Relaxed structures from a DFT study of the Σ29 (520)[001] symmetric tilt grain boundary in fcc Au

They can include metastable forms and reference structures, such as a clean host or a free molecule. Learned potentials proposed many of the starting structures, and made any amorphous part.

The cleaved cell (Au128), relaxed in r2SCAN:
128
Lattice="8.249 0 0 2.0622 11.1055 0 0 0 38.2271" pbc="T T F"
Au 9.95 10.964 6.93
Au 7.231 10.983 7
Au 4.46 11.005 7.196
Au 1.138 2.236 7.445
Au 6.639 2.245 7.376
Au 3.9 2.259 7.501
Au 5.717 8.778 7.94
Au 2.975 8.809 7.994
Au 8.136 4.496 8.091
Au 2.637 4.454 8.425
Au 5.385 4.486 8.359
Au 8.421 9.214 8.728
Au 1.384 6.741 8.973
Au 6.935 6.678 9.083
Au 4.141 0.346 9.592
Au 8.316 0.439 9.593
Au 4.166 6.801 9.553
Au 2.102 2.329 10.229
Au 6.264 2.403 10.229
Au 2.162 8.868 10.709
Au 6.25 8.853 10.727
Au 4.161 4.266 10.941
Au 8.315 4.379 10.905
Au 4.179 10.791 11.449
Au 8.307 10.776 11.381
Au 2.137 6.167 11.681
Au 6.215 6.163 11.744
Au 4.19 1.616 12.142
Au 8.292 1.639 12.14
Au 4.183 8.064 12.476
Au 8.324 8.055 12.517
Au 2.122 3.52 12.861
Au 6.231 3.527 12.866
Au 6.255 10.047 13.318
Au 2.105 10.058 13.307
Au 8.316 5.411 13.597
Au 4.168 5.404 13.659
Au 2.116 0.884 14.117
Au 6.229 0.873 14.097
Au 2.158 7.346 14.402
Au 6.21 7.331 14.4
Au 8.291 2.765 14.779
Au 4.184 2.758 14.859
Au 4.155 9.27 15.161
Au 8.322 9.283 15.182
Au 2.161 4.66 15.57
Au 6.197 4.653 15.572
Au 4.169 0.105 15.981
Au 8.278 0.16 15.997
Au 8.326 6.603 16.194
Au 4.161 6.515 16.38
Au 2.095 2.048 16.817
Au 6.23 2.036 16.861
Au 6.182 8.45 17.005
Au 2.178 8.498 17.129
Au 8.316 3.994 17.328
Au 4.174 3.913 17.72
Au 4.09 10.482 17.772
Au 8.331 10.472 17.796
Au 6.282 5.738 18.308
Au 2.1 5.772 18.338
Au 4.119 1.238 18.719
Au 8.294 7.704 18.775
Au 4.233 7.42 19.084
Au 8.277 0.851 19.223
Au 1.675 3.166 19.412
Au 6.736 3.195 19.422
Au 6.145 9.693 19.498
Au 3.493 9.739 20.372
Au 8.355 5.263 20.484
Au 8.777 9.854 20.465
Au 4.208 3.295 20.578
Au 1.936 7.362 20.84
Au 6.502 7.316 20.913
Au 2.195 1.204 21.281
Au 6.235 1.326 21.375
Au 4.196 5.903 21.594
Au 2.033 4.088 22.199
Au 6.397 4.137 22.201
Au 6.286 10.423 22.153
Au 2.125 10.671 22.499
Au 4.209 8.541 22.812
Au 8.327 8.486 22.85
Au 8.349 2.251 23.123
Au 4.174 2.117 23.179
Au 2.145 6.663 23.543
Au 6.255 6.652 23.591
Au 2.227 0.16 24.072
Au 6.178 0.197 24.099
Au 4.196 4.755 24.235
Au 8.342 4.839 24.189
Au 6.272 9.306 24.816
Au 2.148 9.264 24.874
Au 2.133 2.887 25.03
Au 6.275 2.906 25.007
Au 4.213 7.408 25.531
Au 8.334 7.412 25.514
Au 8.331 0.887 25.848
Au 4.199 0.952 25.924
Au 2.14 5.532 26.198
Au 6.283 5.526 26.212
Au 4.175 10.055 26.744
Au 8.373 10.065 26.741
Au 4.22 3.607 26.923
Au 8.324 3.581 26.919
Au 2.148 8.144 27.536
Au 6.283 8.191 27.481
Au 2.058 1.643 27.743
Au 6.352 1.667 27.746
Au 4.239 6.3 28.173
Au 8.313 6.286 28.17
Au 6.273 10.837 28.46
Au 2.135 4.307 28.736
Au 6.284 4.355 28.787
Au 2.153 10.687 28.755
Au 4.209 2.339 29.587
Au 4.046 8.755 29.647
Au 8.495 8.763 29.629
Au 8.338 2.161 29.835
Au 2.136 6.776 30.179
Au 6.29 6.948 30.199
Au 2.231 0.43 30.446
Au 6.194 0.421 30.437
Au 8.306 4.979 30.739
Au 4.247 5.06 30.761
Au 6.271 9.66 30.965
Au 2.194 3.226 31.274
Au 6.23 3.168 31.298

The cleaved cell (Au128), relaxed in r2SCAN:
128
Lattice="8.249 0 0 2.0622 11.1055 0 0 0 38.2271" pbc="T T F"
Au 2.046 1.337 7.022
Au 2.084 7.837 7.291
Au 6.147 7.804 7.301
Au 4.07 3.181 7.584
Au 8.289 3.202 7.595
Au 4.117 9.722 7.796
Au 8.234 9.556 7.857
Au 6.157 5 8.061
Au 2.079 5.087 8.077
Au 4.247 0.408 8.409
Au 8.099 0.403 8.405
Au 8.236 6.83 8.83
Au 4.118 6.909 8.901
Au 6.177 2.354 9.225
Au 2.056 2.493 9.509
Au 2.085 9.016 9.811
Au 6.144 9.019 9.811
Au 4.162 4.386 10.16
Au 8.191 4.367 10.171
Au 4.116 10.945 10.534
Au 8.235 10.915 10.487
Au 2.038 6.297 10.833
Au 6.192 6.321 10.841
Au 4.143 1.699 11.275
Au 8.205 1.692 11.262
Au 4.112 8.207 11.626
Au 8.243 8.204 11.617
Au 6.163 3.598 12.046
Au 2.069 3.621 12.073
Au 6.191 10.145 12.438
Au 2.035 10.154 12.428
Au 4.12 5.541 12.781
Au 8.235 5.529 12.767
Au 2.052 0.965 13.223
Au 6.16 0.961 13.224
Au 2.076 7.464 13.524
Au 6.15 7.456 13.526
Au 8.22 2.86 13.941
Au 4.12 2.871 14.019
Au 4.082 9.38 14.304
Au 8.254 9.383 14.322
Au 2.097 4.778 14.706
Au 6.125 4.776 14.721
Au 4.102 0.205 15.115
Au 8.209 0.25 15.127
Au 8.257 6.722 15.339
Au 4.093 6.637 15.506
Au 2.032 2.147 15.933
Au 6.165 2.131 15.99
Au 6.107 8.559 16.154
Au 2.116 8.603 16.291
Au 8.249 4.1 16.476
Au 4.107 4.016 16.853
Au 4.028 10.596 16.919
Au 8.263 10.576 16.942
Au 6.217 5.836 17.443
Au 2.034 5.879 17.46
Au 4.051 1.347 17.875
Au 8.221 7.81 17.922
Au 4.167 7.504 18.231
Au 8.213 0.95 18.366
Au 1.624 3.258 18.538
Au 6.652 3.277 18.549
Au 6.074 9.796 18.649
Au 3.418 9.82 19.509
Au 8.282 5.35 19.577
Au 8.705 9.956 19.612
Au 4.142 3.433 19.711
Au 1.858 7.446 19.992
Au 6.442 7.412 20.065
Au 2.144 1.293 20.399
Au 6.164 1.432 20.523
Au 4.131 6.023 20.752
Au 1.956 4.229 21.321
Au 6.34 4.258 21.332
Au 6.223 10.534 21.298
Au 2.061 10.793 21.631
Au 4.142 8.649 21.954
Au 8.263 8.592 21.997
Au 8.293 2.382 22.217
Au 4.105 2.247 22.294
Au 2.078 6.779 22.712
Au 6.196 6.76 22.752
Au 2.163 0.285 23.2
Au 6.108 0.313 23.239
Au 4.13 4.874 23.38
Au 8.273 4.953 23.359
Au 6.195 9.407 23.942
Au 2.09 9.386 24.004
Au 2.063 3.024 24.138
Au 6.216 3.035 24.133
Au 4.152 7.517 24.699
Au 8.263 7.534 24.681
Au 8.273 1.053 24.949
Au 4.129 1.087 25.048
Au 2.088 5.646 25.376
Au 6.206 5.637 25.394
Au 4.149 10.185 25.846
Au 8.265 10.214 25.828
Au 4.144 3.765 26.071
Au 8.274 3.751 26.071
Au 2.119 8.26 26.661
Au 6.183 8.268 26.654
Au 6.237 1.815 26.835
Au 2.052 1.814 26.853
Au 8.275 6.406 27.348
Au 4.153 6.377 27.403
Au 2.148 10.995 27.689
Au 6.138 10.974 27.692
Au 2.059 4.527 28.039
Au 6.235 4.54 28.046
Au 8.277 9.047 28.383
Au 4.14 2.553 28.62
Au 8.271 2.601 28.686
Au 4.149 8.913 28.659
Au 6.209 0.557 29.521
Au 2.235 6.996 29.511
Au 6.038 6.983 29.549
Au 2.086 0.374 29.773
Au 4.125 5.009 30.058
Au 8.285 5.173 30.086
Au 2.005 9.747 30.368
Au 6.293 9.752 30.369
Au 2.052 3.216 30.624
Au 6.243 3.295 30.65
Au 8.264 7.87 30.882
Au 8.232 1.416 31.206
Au 4.186 1.48 31.165
